Relaxed crystal structures

NaSbO2 (P21), relaxed in r2SCAN:
{"group": "P2_1", "cell": {"a": 5.208, "b": 4.718, "c": 5.144, "beta": 92.16}, "sites": [["Na", "2a", 0.2494, 0.41, 0.4939], ["Sb", "2a", 0.7584, 0.396, 0.0256], ["O", "2a", 0.8664, -0.0145, -0.0004], ["O", "2a", 0.7486, 0.4108, 0.3945]]}

NaSbO2 (P21), relaxed in HSE06:
{"group": "P2_1", "cell": {"a": 5.232, "b": 4.696, "c": 5.237, "beta": 91.6}, "sites": [["Na", "2a", 0.2486, 0.41, 0.4916], ["Sb", "2a", 0.7609, 0.3971, 0.0305], ["O", "2a", 0.8669, -0.014, -0.0006], ["O", "2a", 0.7494, 0.4102, 0.3916]]}

NaSbO2 (C2/m), relaxed in r2SCAN:
{"group": "C2/m", "cell": {"a": 6.689, "b": 7.317, "c": 5.118, "beta": 88.26}, "sites": [["Na", "4h", 0, 0.2577, 0.5], ["Sb", "4i", 0.2341, 0, 0.0191], ["O", "4g", 0, 0.1812, 0], ["O", "4i", 0.249, 0, 0.3886]]}

NaSbN2 (I-42d), no spin, relaxed in r2SCAN:
{"group": "I-42d", "cell": {"a": 5.541, "c": 8.008}, "sites": [["Na", "4a", 0, 0, 0], ["Sb", "4b", 0, 0, 0.5], ["N", "8d", 0.3182, 0.25, 0.125]]}

NaSbO2 (Cc), relaxed in r2SCAN:
{"group": "Cc", "cell": {"a": 3.996, "b": 12.974, "c": 5.575, "beta": 88.5}, "sites": [["Na", "4a", 0.91, 0.7948, 0.24], ["Sb", "4a", 0.149, 0.0706, 0.224], ["O", "4a", -0.0913, 0.0385, -0.0782], ["O", "4a", 0.9155, 0.1936, 0.3123]]}

NaSbO2 (Cc), relaxed in r2SCAN:
{"group": "Cc", "cell": {"a": 11.053, "b": 5.243, "c": 4.791, "beta": 114.99}, "sites": [["Na", "4a", 0.239, 0.7504, 0.642], ["Sb", "4a", -0.0004, 0.2399, 0.3953], ["O", "4a", -0.018, 0.1312, 0.9756], ["O", "4a", 0.1895, 0.2543, 0.5905]]}

Na2BeSb (R-3m), relaxed in r2SCAN:
{"group": "R-3m", "cell": {"a": 5.331, "c": 31.901}, "sites": [["Na", "6c", 0, 0, 0.2021], ["Na", "6c", 0, 0, 0.4037], ["Be", "6c", 0, 0, 0.0327], ["Sb", "6c", 0, 0, 0.1025]]}

NaSbO3 (P2/m), relaxed in r2SCAN:
{"group": "P2/m", "cell": {"a": 5.565, "b": 2.991, "c": 3.856, "beta": 99.44}, "sites": [["Na", "1g", 0.5, 0, 0.5], ["Sb", "1a", 0, 0, 0], ["O", "1c", 0, 0, 0.5], ["O", "2n", 0.245, 0.5, 0.0676]]}
